Relaxed structures from a DFT study of an adlayer of CH3CH(CH2)CH3 on Al/Ni-terminated NiAl(110)

They can include metastable forms and reference structures, such as a clean host or a free molecule. Learned potentials proposed many of the starting structures, and made any amorphous part.

A slab (Al32C12H27Ni32), relaxed in rev-vdW-DF2 with the first 32 atoms held:
103
Lattice="9.9787 0 0 -3.3262 9.408 0 0 0 25" pbc="T T F"
Ni 0 0 6
Al 2.495 0 6
Ni 4.989 0 6
Al 7.484 0 6
Al -0.832 2.352 6
Ni 1.663 2.352 6
Al 4.158 2.352 6
Ni 6.652 2.352 6
Ni -1.663 4.704 6
Al 0.832 4.704 6
Ni 3.326 4.704 6
Al 5.821 4.704 6
Al -2.495 7.056 6
Ni 0 7.056 6
Al 2.495 7.056 6
Ni 4.989 7.056 6
Al 0.832 1.176 8.037
Ni 3.326 1.176 8.037
Al 5.821 1.176 8.037
Ni 8.316 1.176 8.037
Ni 0 3.528 8.037
Al 2.495 3.528 8.037
Ni 4.989 3.528 8.037
Al 7.484 3.528 8.037
Al -0.832 5.88 8.037
Ni 1.663 5.88 8.037
Al 4.158 5.88 8.037
Ni 6.653 5.88 8.037
Ni -1.663 8.232 8.037
Al 0.832 8.232 8.037
Ni 3.326 8.232 8.037
Al 5.821 8.232 8.037
Al 2.497 0 10.004
Ni 1.642 2.376 10
Ni -1.642 4.719 10.047
Ni 3.304 4.712 10.005
Al 5.828 4.707 10.005
Ni -0.015 7.029 10.036
Al 7.482 7.057 10.038
Ni 5.026 0.035 10.096
Al 4.164 2.348 10.057
Ni 6.638 2.311 10.097
Al 9.142 2.357 10.077
Al 0.826 4.71 10.062
Al 2.484 7.051 10.068
Ni 4.999 7.074 10.072
Al 4.167 9.403 10.092
Ni 6.64 9.398 10.067
Ni 3.266 1.113 11.925
Ni 5.023 3.613 11.921
Ni 6.654 5.868 11.946
Ni -1.643 8.243 11.934
Ni 8.338 1.216 12.027
Ni 0.026 3.518 12.036
Al 2.57 3.471 12.044
Ni 1.677 5.852 12.049
Ni 3.291 8.175 12.001
Al 0.86 1.191 12.099
Al 7.482 3.539 12.088
Al 4.154 5.853 12.1
Al 0.829 8.218 12.061
Al -0.871 5.915 12.19
Al 5.889 8.198 12.215
Al 5.755 1.233 12.37
C 0.273 5.11 13.792
C 4.83 8.96 13.828
H 8.019 0.675 13.852
H 0.293 3.98 13.867
H 1.357 5.38 13.943
H 3.768 8.579 13.86
H 4.167 0.941 14.342
C 5.229 1.262 14.365
H 5.084 3.422 14.366
H -0.421 7.73 14.634
H 7.477 2.847 14.816
H 6.263 6.651 14.758
H -2.448 8.944 14.761
H 5.759 0.477 14.938
H -1.543 5.516 14.944
C 5.318 2.612 15.095
C -0.449 5.587 15.093
C 5.426 8.613 15.225
H 0.019 0.998 15.309
H 4.567 6.602 15.296
C -0.098 7.035 15.427
C 5.536 7.106 15.454
C -3.218 9.317 15.459
C 6.725 2.877 15.626
H 0.993 7.152 15.554
H 3.26 2.594 15.817
H -0.335 3.616 16.04
H 4.708 9.011 15.972
H 6.794 3.864 16.11
C 4.28 2.713 16.217
C -0.064 4.662 16.254
H 7.013 2.11 16.367
H 1.023 4.703 16.434
H -0.585 7.349 16.363
H 5.866 6.893 16.484
H -2.857 9.143 16.485
H 4.336 3.688 16.731
H 4.439 1.921 16.969
H -0.575 4.961 17.183

A slab (Al32C12H27Ni32), relaxed in rev-vdW-DF2 with the first 32 atoms held:
103
Lattice="9.9787 0 0 -3.3262 9.408 0 0 0 25" pbc="T T F"
Ni 0 0 6
Al 2.495 0 6
Ni 4.989 0 6
Al 7.484 0 6
Al -0.832 2.352 6
Ni 1.663 2.352 6
Al 4.158 2.352 6
Ni 6.652 2.352 6
Ni -1.663 4.704 6
Al 0.832 4.704 6
Ni 3.326 4.704 6
Al 5.821 4.704 6
Al -2.495 7.056 6
Ni 0 7.056 6
Al 2.495 7.056 6
Ni 4.989 7.056 6
Al 0.832 1.176 8.037
Ni 3.326 1.176 8.037
Al 5.821 1.176 8.037
Ni 8.316 1.176 8.037
Ni 0 3.528 8.037
Al 2.495 3.528 8.037
Ni 4.989 3.528 8.037
Al 7.484 3.528 8.037
Al -0.832 5.88 8.037
Ni 1.663 5.88 8.037
Al 4.158 5.88 8.037
Ni 6.653 5.88 8.037
Ni -1.663 8.232 8.037
Al 0.832 8.232 8.037
Ni 3.326 8.232 8.037
Al 5.821 8.232 8.037
Al 2.46 0.01 10.035
Ni 1.656 2.393 9.982
Al 4.142 2.389 10.032
Al 9.133 2.369 9.986
Ni 3.297 4.744 10.025
Al 5.785 4.702 10.013
Ni 4.993 0.064 10.054
Ni 6.63 2.345 10.057
Al 0.816 4.746 10.08
Ni 8.3 4.726 10.059
Ni -0.078 7.035 10.099
Al 2.455 7.085 10.106
Ni 4.956 7.078 10.104
Al 7.442 7.073 10.085
Al 4.121 9.406 10.086
Ni 6.609 9.402 10.057
Ni 3.295 1.247 11.915
Ni 8.361 1.257 11.9
Ni -0.058 3.471 11.912
Ni 6.556 5.779 11.927
Ni 4.944 3.557 11.969
Ni -1.702 8.312 12.02
Al 0.756 8.31 12.007
Al 0.841 1.252 12.055
Al 2.47 3.548 12.117
Al 7.436 3.53 12.13
Ni 1.605 5.929 12.08
Ni 3.284 8.275 12.104
Al -0.904 5.869 12.248
Al 4.089 5.889 12.159
Al 5.806 8.255 12.218
Al 5.772 1.238 12.282
H -1.871 8.035 13.858
C 6.975 8.061 13.948
C 6.247 0.216 14.042
H 1.237 5.947 13.955
H 3.333 8.567 13.977
C 0.111 5.835 14.062
H -0.076 3.696 14.336
H 6.762 7.037 14.307
H 7.1 0.774 14.47
H 0.822 9.301 14.5
H 9.358 0.52 14.605
H -0.163 6.766 14.597
H 4.593 2.319 14.828
H 1.84 0.83 14.88
H 7.673 4.714 14.862
C 5.071 0.192 15.045
C -0.119 4.61 14.97
C 6.628 9.103 15.049
C 1.234 0.323 15.65
C 4.828 1.589 15.62
H 1.973 4.384 15.559
C -1.502 4.658 15.617
H 4.895 7.943 15.704
H 2.164 7.577 15.764
C 0.98 4.486 16.028
H 5.729 1.944 16.15
C 5.78 8.436 16.133
H -1.46 8.955 16.116
H 8.296 3.765 16.237
C 1.971 8.583 16.167
H 3.993 1.583 16.338
H -1.596 5.547 16.266
H 0.978 1.067 16.422
H 0.819 3.605 16.671
H 1.001 5.378 16.675
H 6.371 7.667 16.659
H 1.09 8.522 16.827
H 2.835 8.873 16.786
H 5.435 9.17 16.878

A slab (Al32C16H36Ni32), relaxed in rev-vdW-DF2 with the first 32 atoms held:
116
Lattice="9.9787 0 0 -3.3262 9.408 0 0 0 25" pbc="T T F"
Ni 0 0 6
Al 2.495 0 6
Ni 4.989 0 6
Al 7.484 0 6
Al -0.832 2.352 6
Ni 1.663 2.352 6
Al 4.158 2.352 6
Ni 6.652 2.352 6
Ni -1.663 4.704 6
Al 0.832 4.704 6
Ni 3.326 4.704 6
Al 5.821 4.704 6
Al -2.495 7.056 6
Ni 0 7.056 6
Al 2.495 7.056 6
Ni 4.989 7.056 6
Al 0.832 1.176 8.037
Ni 3.326 1.176 8.037
Al 5.821 1.176 8.037
Ni 8.316 1.176 8.037
Ni 0 3.528 8.037
Al 2.495 3.528 8.037
Ni 4.989 3.528 8.037
Al 7.484 3.528 8.037
Al -0.832 5.88 8.037
Ni 1.663 5.88 8.037
Al 4.158 5.88 8.037
Ni 6.653 5.88 8.037
Ni -1.663 8.232 8.037
Al 0.832 8.232 8.037
Ni 3.326 8.232 8.037
Al 5.821 8.232 8.037
Ni 0.008 0.027 10.028
Al 2.486 0.021 10.04
Al 7.465 0.01 10.028
Ni 1.618 2.347 10.011
Al 9.101 2.359 9.993
Ni 4.958 7.043 10.044
Al 2.455 7.072 10.049
Ni 4.986 0.084 10.09
Ni 6.582 2.341 10.09
Al 4.122 2.372 10.115
Ni -1.667 4.745 10.066
Al 0.814 4.741 10.051
Al 5.801 4.715 10.053
Ni 3.32 4.754 10.057
Ni -0.051 7.051 10.08
Al 7.454 7.069 10.057
Ni 8.287 1.189 11.923
Ni -0.06 3.473 11.877
Ni 3.31 8.276 11.933
Al 2.442 3.541 12.001
Al 7.485 3.526 12.041
Ni 4.965 3.581 12.02
Ni 1.637 5.921 12.038
Ni 6.645 5.933 11.997
Ni -1.715 8.241 11.96
Al 0.844 8.263 12.015
Ni 3.229 1.157 12.055
Al 5.771 8.285 12.085
Al 0.762 1.216 12.167
Al 4.099 5.944 12.192
Al -0.884 5.913 12.302
Al 5.825 1.207 12.541
C 1.925 0.62 13.868
H 5.107 3.969 13.924
C 5.064 5.096 13.875
H 1.333 5.684 13.936
H 3.017 0.779 14.042
H -1.54 8.941 14.049
H 6.121 5.399 14.051
C 0.207 5.642 14.058
H 0.034 4.598 14.383
H 7.97 2.805 14.527
H 3.869 7.643 14.535
C 5.666 1.111 14.595
H 0.214 1.847 14.564
H 2.34 3.225 14.679
H 5.146 0.146 14.76
H -2.309 6.632 14.846
H -0.058 7.648 14.833
H 4.954 1.895 14.914
H 3.181 5.318 14.933
C 1.149 1.416 14.974
H 7.649 0.429 15.106
C 4.244 5.56 15.114
C -0.158 6.608 15.205
C 4.37 7.065 15.331
H 5.432 7.361 15.341
C 6.91 1.154 15.496
C 7.574 2.53 15.521
C 1.997 2.568 15.497
C -1.601 6.387 15.654
H 6.858 3.305 15.829
H 6.755 9.076 15.756
H -1.753 5.329 15.927
H 2.892 2.179 16.009
C 0.752 0.48 16.115
H 1.831 6.647 16.109
H 8.42 2.555 16.227
H 1.431 3.19 16.208
H 4.638 3.734 16.265
H 3.935 7.364 16.297
C 4.677 4.825 16.388
C 0.79 6.457 16.4
H -1.852 7.004 16.53
H 1.649 0.028 16.571
H 5.707 5.104 16.664
H 0.731 5.437 16.816
C 6.541 0.746 16.93
H 0.207 1.027 16.901
H 2.705 9.179 16.952
H 4.019 5.096 17.23
H 0.527 7.164 17.204
H 5.856 1.488 17.375
H 7.433 0.682 17.576

A slab (Al32C16H36Ni32), relaxed in rev-vdW-DF2 with the first 32 atoms held:
116
Lattice="9.9787 0 0 -3.3262 9.408 0 0 0 25" pbc="T T F"
Ni 0 0 6
Al 2.495 0 6
Ni 4.989 0 6
Al 7.484 0 6
Al -0.832 2.352 6
Ni 1.663 2.352 6
Al 4.158 2.352 6
Ni 6.652 2.352 6
Ni -1.663 4.704 6
Al 0.832 4.704 6
Ni 3.326 4.704 6
Al 5.821 4.704 6
Al -2.495 7.056 6
Ni 0 7.056 6
Al 2.495 7.056 6
Ni 4.989 7.056 6
Al 0.832 1.176 8.037
Ni 3.326 1.176 8.037
Al 5.821 1.176 8.037
Ni 8.316 1.176 8.037
Ni 0 3.528 8.037
Al 2.495 3.528 8.037
Ni 4.989 3.528 8.037
Al 7.484 3.528 8.037
Al -0.832 5.88 8.037
Ni 1.663 5.88 8.037
Al 4.158 5.88 8.037
Ni 6.653 5.88 8.037
Ni -1.663 8.232 8.037
Al 0.832 8.232 8.037
Ni 3.326 8.232 8.037
Al 5.821 8.232 8.037
Ni 0.011 0.024 10.04
Al 7.479 0.006 10.021
Ni 1.647 2.329 10.035
Al 9.13 2.361 10.015
Al 0.822 4.705 10.028
Ni 3.336 4.733 10.017
Al 5.821 4.704 10.033
Ni 4.968 7.037 10.015
Al 2.468 7.075 10.008
Al -0.837 9.403 10.043
Ni 5.001 0.055 10.08
Ni 6.604 2.331 10.086
Al 4.153 2.379 10.086
Ni -1.665 4.756 10.107
Ni -0.057 7.029 10.103
Al 7.466 7.064 10.124
Ni 3.324 1.194 11.949
Ni 8.303 1.158 11.929
Ni 0.008 3.516 11.92
Ni 1.665 5.879 11.914
Ni 3.33 8.243 11.915
Al 7.537 3.472 12.038
Ni 5.005 3.579 12.02
Ni 6.578 5.83 12.026
Al 0.877 8.211 12.03
Ni -1.649 8.283 12.037
Al 2.472 3.554 12.075
Al 4.101 5.919 12.137
Al 5.779 8.241 12.062
Al 0.787 1.207 12.196
Al -0.81 5.869 12.493
Al 5.835 1.165 12.553
C 5.3 5.107 13.762
C 1.72 0.295 13.876
H -1.482 8.578 13.907
H 5.319 4.004 13.954
H 6.356 5.41 13.974
H 2.739 0.671 14.11
H 3.515 6.275 14.427
C -1.032 5.742 14.536
H 1.364 7.275 14.516
C 5.462 1.097 14.576
H 0.618 2.803 14.617
H 4.813 0.208 14.682
H 7.946 2.473 14.679
H -1.603 4.804 14.671
H 9.728 0.479 14.804
H 4.827 1.963 14.842
C 4.398 5.765 14.87
H -1.714 6.553 14.851
H 5.58 7.596 14.947
C 0.805 0.669 15.082
H 0.883 4.929 15.097
H 7.288 0.165 15.243
H 3.296 3.93 15.233
C 0.967 2.144 15.43
C 0.185 5.702 15.469
C 0.937 7.029 15.505
C 6.62 0.984 15.574
C 7.438 2.27 15.638
H 2.03 2.364 15.616
C 5.184 6.826 15.632
C 3.857 4.686 15.803
H 0.269 7.851 15.806
H 6.789 3.132 15.873
H -2.25 8.156 16.113
H 6.037 6.369 16.16
H 1.773 6.998 16.222
H 0.409 2.401 16.341
H 4.681 4.176 16.328
C -2.186 9.233 16.317
H 8.21 2.213 16.419
H 4.547 7.334 16.374
H 3.179 5.113 16.558
H 2.163 0.047 16.666
H -0.804 4.376 16.907
C -0.244 5.322 16.894
C 6.102 0.638 16.978
H 2.194 9.114 16.977
H 0.446 0.057 17.141
H -0.897 6.103 17.318
H 5.444 1.442 17.352
H 0.627 5.215 17.563
H 6.933 0.525 17.695

A slab (Al32C16H36Ni32), relaxed in rev-vdW-DF2 with the first 32 atoms held:
116
Lattice="9.9787 0 0 -3.3262 9.408 0 0 0 25" pbc="T T F"
Ni 0 0 6
Al 2.495 0 6
Ni 4.989 0 6
Al 7.484 0 6
Al -0.832 2.352 6
Ni 1.663 2.352 6
Al 4.158 2.352 6
Ni 6.652 2.352 6
Ni -1.663 4.704 6
Al 0.832 4.704 6
Ni 3.326 4.704 6
Al 5.821 4.704 6
Al -2.495 7.056 6
Ni 0 7.056 6
Al 2.495 7.056 6
Ni 4.989 7.056 6
Al 0.832 1.176 8.037
Ni 3.326 1.176 8.037
Al 5.821 1.176 8.037
Ni 8.316 1.176 8.037
Ni 0 3.528 8.037
Al 2.495 3.528 8.037
Ni 4.989 3.528 8.037
Al 7.484 3.528 8.037
Al -0.832 5.88 8.037
Ni 1.663 5.88 8.037
Al 4.158 5.88 8.037
Ni 6.653 5.88 8.037
Ni -1.663 8.232 8.037
Al 0.832 8.232 8.037
Ni 3.326 8.232 8.037
Al 5.821 8.232 8.037
Ni 9.951 0.015 10.028
Ni 1.665 2.386 10.043
Ni 8.287 4.718 10.029
Ni 0.002 7.09 10.042
Ni 6.662 2.328 10.055
Al -0.821 2.385 10.052
Al 4.174 2.364 10.079
Al 0.812 4.702 10.076
Ni 3.332 4.695 10.059
Al 5.798 4.658 10.07
Ni 4.999 7.031 10.054
Al -2.484 7.09 10.052
Al 2.51 7.068 10.079
Al -0.85 9.406 10.076
Ni 1.669 9.399 10.058
Al 4.134 9.362 10.07
Ni 8.314 1.158 11.916
Ni 6.652 5.863 11.915
Al 0.842 1.194 12.037
Ni 3.329 1.182 11.969
Al -0.821 5.899 12.037
Ni 1.665 5.886 11.969
Al 5.832 1.158 12.122
Al 2.478 3.539 12.123
Al 7.512 3.53 12.104
Al 4.168 5.863 12.123
Al 0.815 8.244 12.123
Al 5.849 8.234 12.101
Ni -0.049 3.514 12.172
Ni 4.996 3.476 12.233
Ni -1.711 8.218 12.174
Ni 3.333 8.177 12.231
C -0.836 3.786 14.082
C -2.486 8.494 14.086
C 5.242 3.15 14.245
C 3.587 7.832 14.241
H 8.319 1.189 14.325
H 8.055 3.918 14.289
H 6.659 5.902 14.325
H 6.406 8.632 14.292
H 1.262 0.069 14.358
H 3.177 1.299 14.355
H -0.42 4.771 14.355
H 1.508 5.997 14.355
H 5.827 2.244 14.503
H 5.887 3.997 14.517
H 4.164 6.921 14.496
H 4.241 8.672 14.514
H 0.6 2.279 14.717
H 3.216 3.812 14.718
H -1.056 6.982 14.72
H 1.567 8.511 14.717
C -0.333 2.731 15.098
C -1.987 7.437 15.1
C 3.998 3.158 15.155
C 2.344 7.851 15.153
C 8.614 1.632 15.299
C 3.419 1.762 15.334
C 6.956 6.341 15.301
C 1.755 6.459 15.333
H 4.154 1.109 15.834
H 7.704 2.045 15.766
H 2.485 5.801 15.833
H 6.047 6.757 15.767
H 8.996 0.826 15.945
H 2.504 1.779 15.945
H 7.334 5.533 15.945
H 0.84 6.484 15.945
H 0.797 4.133 16.345
H -0.85 8.832 16.349
H 6.411 0.058 16.437
C -0.008 3.391 16.444
H 4.725 4.779 16.44
C -1.659 8.094 16.448
C 4.364 3.743 16.528
C 2.719 8.433 16.525
H -0.897 3.902 16.852
H -2.545 8.61 16.855
H 5.165 3.146 16.997
H 3.517 7.831 16.992
H 0.311 2.636 17.182
H 3.497 3.736 17.207
H -1.345 7.337 17.186
H 1.852 8.431 17.207

A slab (Al32C20H45Ni32), relaxed in rev-vdW-DF2 with the first 32 atoms held:
129
Lattice="9.9787 0 0 -3.3262 9.408 0 0 0 25" pbc="T T F"
Ni 0 0 6
Al 2.495 0 6
Ni 4.989 0 6
Al 7.484 0 6
Al -0.832 2.352 6
Ni 1.663 2.352 6
Al 4.158 2.352 6
Ni 6.652 2.352 6
Ni -1.663 4.704 6
Al 0.832 4.704 6
Ni 3.326 4.704 6
Al 5.821 4.704 6
Al -2.495 7.056 6
Ni 0 7.056 6
Al 2.495 7.056 6
Ni 4.989 7.056 6
Al 0.832 1.176 8.037
Ni 3.326 1.176 8.037
Al 5.821 1.176 8.037
Ni 8.316 1.176 8.037
Ni 0 3.528 8.037
Al 2.495 3.528 8.037
Ni 4.989 3.528 8.037
Al 7.484 3.528 8.037
Al -0.832 5.88 8.037
Ni 1.663 5.88 8.037
Al 4.158 5.88 8.037
Ni 6.653 5.88 8.037
Ni -1.663 8.232 8.037
Al 0.832 8.232 8.037
Ni 3.326 8.232 8.037
Al 5.821 8.232 8.037
Al 7.49 0.001 10.044
Ni 1.652 2.319 10.039
Al -0.824 2.365 10.019
Al 4.163 2.374 10.033
Ni 0.01 7.031 10.015
Al 7.483 7.055 10.01
Al -0.841 9.397 10.019
Ni 1.688 9.398 10.019
Ni 0.008 0.021 10.141
Ni 6.657 2.432 10.101
Al 0.826 4.724 10.061
Ni 3.273 4.704 10.052
Al 5.789 4.697 10.077
Ni 8.29 4.674 10.082
Al 2.49 7.056 10.102
Ni 5.006 7.082 10.055
Ni 3.291 1.137 11.889
Ni 8.327 1.27 11.877
Ni -0.007 3.505 11.924
Ni 6.668 5.911 11.933
Ni -1.685 8.216 11.916
Al 5.775 1.23 12.015
Al 4.124 5.876 12.023
Al 2.461 3.488 12.064
Ni 4.912 3.543 12.115
Al -0.86 5.897 12.094
Al 0.821 8.232 12.052
Ni 3.331 8.304 12.062
Ni 1.585 5.876 12.197
Al 5.809 8.212 12.225
Al 0.826 1.208 12.592
Al 7.475 3.571 12.568
H 3.548 8.876 13.879
C 4.628 8.545 13.951
C 4.582 3.971 14.088
H 4.481 0.964 14.245
C 1.244 5.757 14.229
H -0.269 8.152 14.248
H 8.437 0.082 14.262
H 3.971 4.878 14.265
H 5.595 4.289 14.351
H 0.319 5.199 14.441
H 6.269 6.252 14.369
H 7.845 1.957 14.482
C 8.034 3.047 14.51
H -0.845 3.124 14.46
H 2.052 5.052 14.487
H -2.283 9.003 14.491
C 1.185 0.688 14.575
H 2.278 0.814 14.635
H 5.925 1.735 14.948
H 3.04 2.703 14.863
H 3.914 6.769 14.914
H 2.127 7.631 14.85
C 4.843 1.599 15.074
C 4.092 2.928 15.102
C 4.677 7.541 15.119
C 1.317 6.962 15.185
C 0.049 7.791 15.243
C 6.004 6.826 15.277
H 0.902 3.293 15.429
H -1.7 5.596 15.378
H 6.825 7.532 15.451
H 6.492 3.936 15.713
H -0.792 7.221 15.657
H 9.437 1.141 15.786
C 7.532 3.631 15.848
C 0.554 1.17 15.89
H 0.191 8.674 15.877
H 4.683 1.033 16.006
H 5.963 6.133 16.128
C -1.678 4.888 16.216
C 0.972 2.585 16.266
H -0.632 4.657 16.436
C 4.309 8.252 16.428
H 3.322 8.735 16.363
C 4.11 3.536 16.521
H 2.006 2.572 16.615
H 3.358 4.328 16.611
C 1.642 6.496 16.614
H 2.643 6.054 16.681
H 5.046 9.032 16.657
H 6.964 1.73 16.804
H 5.083 3.972 16.777
H -2.639 8.627 16.942
C 7.52 2.649 17.031
H 0.916 5.745 16.956
C 0.943 0.276 17.084
H 0.372 2.973 17.101
H 7.873 5.389 17.1
H 2.029 0.335 17.263
H 8.53 2.359 17.344
H 3.89 2.776 17.287
H 1.602 7.341 17.32
H 4.293 7.55 17.276
H 7.034 3.123 17.901
H 0.439 0.622 18.003

A slab (Al32C20H45Ni32), relaxed in rev-vdW-DF2 with the first 32 atoms held:
129
Lattice="9.9787 0 0 -3.3262 9.408 0 0 0 25" pbc="T T F"
Ni 0 0 6
Al 2.495 0 6
Ni 4.989 0 6
Al 7.484 0 6
Al -0.832 2.352 6
Ni 1.663 2.352 6
Al 4.158 2.352 6
Ni 6.652 2.352 6
Ni -1.663 4.704 6
Al 0.832 4.704 6
Ni 3.326 4.704 6
Al 5.821 4.704 6
Al -2.495 7.056 6
Ni 0 7.056 6
Al 2.495 7.056 6
Ni 4.989 7.056 6
Al 0.832 1.176 8.037
Ni 3.326 1.176 8.037
Al 5.821 1.176 8.037
Ni 8.316 1.176 8.037
Ni 0 3.528 8.037
Al 2.495 3.528 8.037
Ni 4.989 3.528 8.037
Al 7.484 3.528 8.037
Al -0.832 5.88 8.037
Ni 1.663 5.88 8.037
Al 4.158 5.88 8.037
Ni 6.653 5.88 8.037
Ni -1.663 8.232 8.037
Al 0.832 8.232 8.037
Ni 3.326 8.232 8.037
Al 5.821 8.232 8.037
Al 2.489 0 10.008
Ni 4.961 0.013 10.011
Ni 1.677 2.372 9.956
Al 4.168 2.38 9.979
Al 0.813 4.7 10.014
Al 7.464 7.043 10.028
Al 2.468 7.073 10.04
Ni 6.632 9.37 10.024
Al 9.138 2.329 10.062
Ni 6.716 2.394 10.077
Al 5.824 4.721 10.071
Ni 3.348 4.752 10.054
Ni -0.028 7.023 10.11
Al 4.153 9.4 10.075
Ni 8.308 4.7 10.172
Ni 4.927 7.053 10.2
Ni 3.323 1.255 11.871
Ni -0.004 3.534 11.904
Ni 4.94 3.506 11.913
Ni 1.639 5.833 11.883
Ni -1.673 8.236 11.897
Ni 8.325 1.141 12.037
Al 0.872 1.201 11.984
Al 5.793 1.214 12
Ni 6.665 5.928 11.956
Ni 3.212 8.215 11.982
Al 2.468 3.536 12.062
Al 0.765 8.318 12.133
Al 5.865 8.266 12.255
Al 7.385 3.49 12.463
Al 4.133 5.833 12.496
Al -0.86 5.932 12.476
H 3.03 8.005 13.861
C 1.955 8.342 13.858
C 8.813 0.045 13.996
H 8.297 1.042 13.958
H 3.507 1.354 14.187
H 1.258 1.717 14.252
H 0.957 5.871 14.311
H 1.467 7.46 14.288
H 8.822 3.244 14.45
C -0.132 5.707 14.406
H 4.688 8.807 14.391
H 5.802 0.908 14.513
C 7.743 3.431 14.499
H 2.281 3.992 14.543
H -0.175 4.636 14.633
C 4.396 5.853 14.55
H 7.638 4.504 14.688
H 5.238 5.156 14.664
H 4.835 6.849 14.742
H -2.592 8.769 14.8
C 5.151 0.084 14.866
H 7.242 6.674 14.884
H -0.346 9.25 14.931
C 3.737 0.634 14.996
H 5.13 2.893 14.957
C -0.03 0.115 15.057
C 0.685 1.453 15.158
H -0.011 2.275 15.347
H 2.52 6.331 15.446
H -0.405 7.581 15.395
H 7.258 1.583 15.502
C 2.662 4.213 15.557
C 3.316 5.592 15.618
C -0.663 6.53 15.595
C 7.162 2.663 15.686
H 3.355 3.414 15.833
C -2.172 6.495 15.814
C 5.706 3.018 15.884
H 3.601 1.154 15.955
H 1.41 1.433 15.985
H 5.641 4.072 16.172
H 1.801 4.159 16.239
H 7.476 5.538 16.231
H 3.333 8.589 16.173
C 2.331 9.031 16.239
C 6.054 9.179 16.44
H -2.448 7.261 16.547
H 5.604 8.178 16.451
H 8.61 0.492 16.739
H 5.235 2.435 16.69
H 1.654 8.27 16.653
C 0.008 6.143 16.922
H 1.096 6.258 16.89
H 5.697 0.454 16.959
H -0.997 2.821 16.954
C 7.893 2.944 17.017
C 3.825 5.854 17.049
H -0.213 5.095 17.175
H 4.212 6.875 17.163
H -3.133 9.203 17.208
H 4.627 5.162 17.337
H 7.692 3.965 17.37
H -0.373 6.772 17.745
H 7.525 2.257 17.799
H 3.009 5.725 17.78

A slab (Al32C20H45Ni32), relaxed in rev-vdW-DF2 with the first 32 atoms held:
129
Lattice="9.9787 0 0 -3.3262 9.408 0 0 0 25" pbc="T T F"
Ni 0 0 6
Al 2.495 0 6
Ni 4.989 0 6
Al 7.484 0 6
Al -0.832 2.352 6
Ni 1.663 2.352 6
Al 4.158 2.352 6
Ni 6.652 2.352 6
Ni -1.663 4.704 6
Al 0.832 4.704 6
Ni 3.326 4.704 6
Al 5.821 4.704 6
Al -2.495 7.056 6
Ni 0 7.056 6
Al 2.495 7.056 6
Ni 4.989 7.056 6
Al 0.832 1.176 8.037
Ni 3.326 1.176 8.037
Al 5.821 1.176 8.037
Ni 8.316 1.176 8.037
Ni 0 3.528 8.037
Al 2.495 3.528 8.037
Ni 4.989 3.528 8.037
Al 7.484 3.528 8.037
Al -0.832 5.88 8.037
Ni 1.663 5.88 8.037
Al 4.158 5.88 8.037
Ni 6.653 5.88 8.037
Ni -1.663 8.232 8.037
Al 0.832 8.232 8.037
Ni 3.326 8.232 8.037
Al 5.821 8.232 8.037
Al 2.482 0.013 9.984
Al 7.468 0.018 10.034
Ni 5.024 0.058 10.039
Ni 6.627 2.366 10.036
Al 9.135 2.375 9.996
Ni -0.062 7.012 10.04
Al 2.463 7.082 10.049
Ni 4.947 7.063 10.02
Ni 0.022 0.063 10.059
Ni 1.641 2.371 10.115
Al 4.134 2.378 10.051
Al 0.807 4.717 10.093
Ni 3.272 4.678 10.109
Al 5.799 4.736 10.054
Ni 8.284 4.746 10.114
Al 7.432 7.045 10.074
Ni 3.237 1.16 11.882
Ni 8.347 1.243 11.886
Ni -0.066 3.432 11.936
Ni 4.966 3.556 11.946
Ni -1.688 8.311 11.886
Al 0.758 8.285 11.949
Ni 1.635 5.971 11.993
Ni 3.311 8.294 12.026
Al 5.795 8.255 11.985
Al 7.445 3.54 12.099
Al 4.105 5.938 12.058
Al 5.794 1.237 12.221
Ni 6.558 5.872 12.17
Al -0.898 5.943 12.281
Al 2.435 3.554 12.371
Al 0.771 1.175 12.595
H 3.081 8.436 13.832
C 6.066 0.112 13.954
H 1.217 5.888 13.955
H 4.306 3.485 14.147
C 0.118 5.701 14.077
C 6.254 6.172 14.188
H 1.68 9.403 14.213
C 3.21 3.345 14.287
H 0.081 4.614 14.257
H -2.153 8.722 14.338
H 7.082 3.263 14.352
H 5.325 6.745 14.358
H 7.051 6.898 14.396
C 0.601 0.255 14.457
H 3.111 2.26 14.475
H 3.016 6.074 14.5
H 6.189 9.356 14.499
H -0.016 8.5 14.569
H 8.327 4.456 14.772
H 7.645 1.262 14.918
C 7.381 4.027 15.095
C 6.787 0.638 15.216
H 0.027 2.774 15.246
H 5.344 4.519 15.206
C 6.291 5.068 15.256
C -0.345 6.492 15.338
H -1.427 6.663 15.253
H 1.408 7.748 15.331
H 5.359 2.281 15.449
C 0.322 7.854 15.399
H 1.623 4.079 15.51
C 2.718 4.138 15.516
C 3.104 5.615 15.499
H 4.696 8.268 15.582
H 2.034 1.228 15.715
C 0.986 0.895 15.796
H 4.126 5.763 15.839
C 5.803 1.471 16.037
H 7.557 3.478 16.029
C 0.106 2.1 16.111
C 3.973 8.912 16.104
H 2.474 6.195 16.183
H 0.097 8.383 16.337
H 4.978 0.831 16.391
H 9.067 1.765 16.36
H 3.14 8.282 16.448
H -0.614 4.771 16.689
C 6.371 5.698 16.663
C -0.137 5.758 16.675
H 7.337 6.186 16.83
H 5.598 6.464 16.821
H -1.863 8.394 16.776
H 6.285 1.908 16.926
C 3.188 3.55 16.86
H 0.921 5.622 16.923
H 2.947 2.483 16.96
H 0.486 2.668 16.973
H 4.274 3.66 16.987
C -2.417 9.318 16.973
H 4.466 9.316 17.002
H 6.52 9.036 17.18
H 6.247 4.926 17.441
H -0.58 6.353 17.492
H 2.705 4.085 17.695
H 1.32 0.367 17.89
